Relaxed surfaces of LiSn2N3 (Cmc21)

Miller indices refer to the conventional cell with roughly a = 10.2 Å, b = 5.9 Å, c = 5.5 Å. A slab's termination, or an adsorbate's site, needn't be the most stable one. Unless it was free, the lattice is the bulk crystal's, which may come from another functional.

A (110) slab (4 Li, 12 N and 8 Sn atoms), relaxed in r2SCAN:
24
Lattice="5.486 0 0 0 5.989 0 0 0 22.9495" pbc="T T F"
N 2.1 2.045 7.185
Li 2.801 3.945 7.278
N 4.74 4.03 7.268
Sn 0.148 2.268 7.372
N 4.793 1.011 8.765
Sn 5.483 5.063 8.835
Sn 2.718 1.11 8.893
N 2.072 5.112 8.971
N 2.106 2.084 10.569
Sn 2.741 3.99 10.613
N 4.819 4.217 10.624
Li 0.041 2.088 10.728
Li 2.784 1.109 12.222
N 2.076 4.969 12.326
Sn 5.484 5.196 12.337
N 4.849 1.113 12.38
N 4.815 4.074 13.978
Sn 5.461 2.087 14.057
Sn 2.74 4.124 14.114
N 2.05 2.186 14.184
Sn 2.891 0.93 15.578
Li 0.058 5.241 15.672
N 1.997 5.156 15.682
N 4.843 1.152 15.765

A (010) slab (8 Li, 24 N and 16 Sn atoms), relaxed in r2SCAN:
48
Lattice="5.486 0 0 0 10.4122 0 0 0 24.2633" pbc="T T F"
N 4.866 3.429 7.221
N 4.866 6.983 7.221
N 4.766 0 7.328
Li 2.824 0 7.408
Sn 2.926 3.534 7.496
Sn 2.926 6.878 7.496
Sn 5.464 1.693 8.102
Li 0.015 5.206 8.06
N 2.004 5.206 8.063
Sn 5.464 8.719 8.102
N 2.067 1.814 8.251
N 2.067 8.598 8.251
N 4.826 1.807 10.138
N 4.826 8.605 10.138
Li 2.741 5.206 10.216
N 4.797 5.206 10.195
Sn 2.755 1.662 10.251
Sn 2.755 8.75 10.251
N 2.051 0 11.12
Sn 5.47 3.532 11.081
Sn 5.47 6.881 11.081
Li 0 0 11.168
N 2.072 3.391 11.189
N 2.072 7.022 11.189
Li 2.743 0 13.095
N 4.794 0 13.143
N 4.815 3.391 13.074
N 4.815 7.022 13.074
Sn 2.727 3.532 13.182
Sn 2.727 6.881 13.182
Sn 0.012 1.662 14.012
Li 5.484 5.206 14.047
Sn 0.012 8.75 14.012
N 2.083 1.807 14.125
N 2.054 5.206 14.068
N 2.083 8.605 14.125
N 4.809 1.814 16.012
N 4.809 8.598 16.012
Sn 2.721 1.693 16.161
Li 2.758 5.206 16.203
N 4.747 5.206 16.201
Sn 2.721 8.719 16.161
Sn 0.183 3.534 16.767
Sn 0.183 6.878 16.767
Li 0.081 0 16.855
N 2.023 0 16.936
N 2.123 3.429 17.042
N 2.123 6.983 17.042

A (101) slab (10 Li, 30 N and 20 Sn atoms), relaxed in r2SCAN with the first 20 atoms held:
60
Lattice="5.921 0 0 0 11.769 0 0 0 25.7504" pbc="T T F"
Sn 1.04 2.361 11.125
Sn 1.921 8.246 11.125
N 2.031 0.544 11.33
N 0.929 6.429 11.33
Sn 4 0.714 11.994
Sn 4.881 6.598 11.994
N 3.988 4.809 12.185
N 4.894 10.694 12.185
Li 2.026 5.126 12.786
Li 0.934 11.011 12.786
N 0.929 3.189 13.037
N 2.031 9.073 13.037
Sn 4.881 3.64 13.552
Sn 4 9.524 13.552
N 3.89 1.823 13.757
N 4.992 7.708 13.757
Sn 1.921 1.992 14.42
Sn 1.04 7.877 14.42
N 1.027 0.204 14.612
N 1.933 6.088 14.612
Li 2.041 1.254 7.058
Sn 4.783 10.265 7.156
N 3.691 2.308 7.354
N 5.002 8.277 7.496
N 0.613 0.252 8.012
Li 0.955 8.109 7.967
Sn 3.287 4.094 8.131
N 2.248 6 8.083
Sn 4.811 1.191 8.666
Sn 3.982 7.069 8.697
N 3.807 11.145 8.868
N 4.854 5.181 9.02
Sn 1.834 11.186 9.484
Sn 0.899 5.349 9.555
N 1.077 9.309 9.651
N 1.969 3.629 9.804
Li 4.961 9.715 10.345
N 4.983 1.99 10.608
Li 3.964 3.798 10.644
N 3.889 7.83 10.64
Li 5.009 0.536 15.163
Li 3.873 6.428 15.162
N 4.981 4.481 15.445
N 3.903 10.368 15.446
Sn 1.038 4.947 16.03
Sn 1.924 10.829 16.029
N 2.01 3.113 16.16
N 0.951 8.996 16.164
Sn 3.944 3.33 16.89
Sn 4.939 9.215 16.891
N 5.004 1.628 17.113
N 3.876 7.514 17.116
Li 1.02 1.775 17.46
Li 1.939 7.662 17.463
N 2.11 0.166 17.741
N 0.849 6.052 17.742
Sn 4.085 0.179 18.13
Sn 4.794 6.064 18.131
N 3.694 4.464 18.567
N 5.184 10.349 18.57
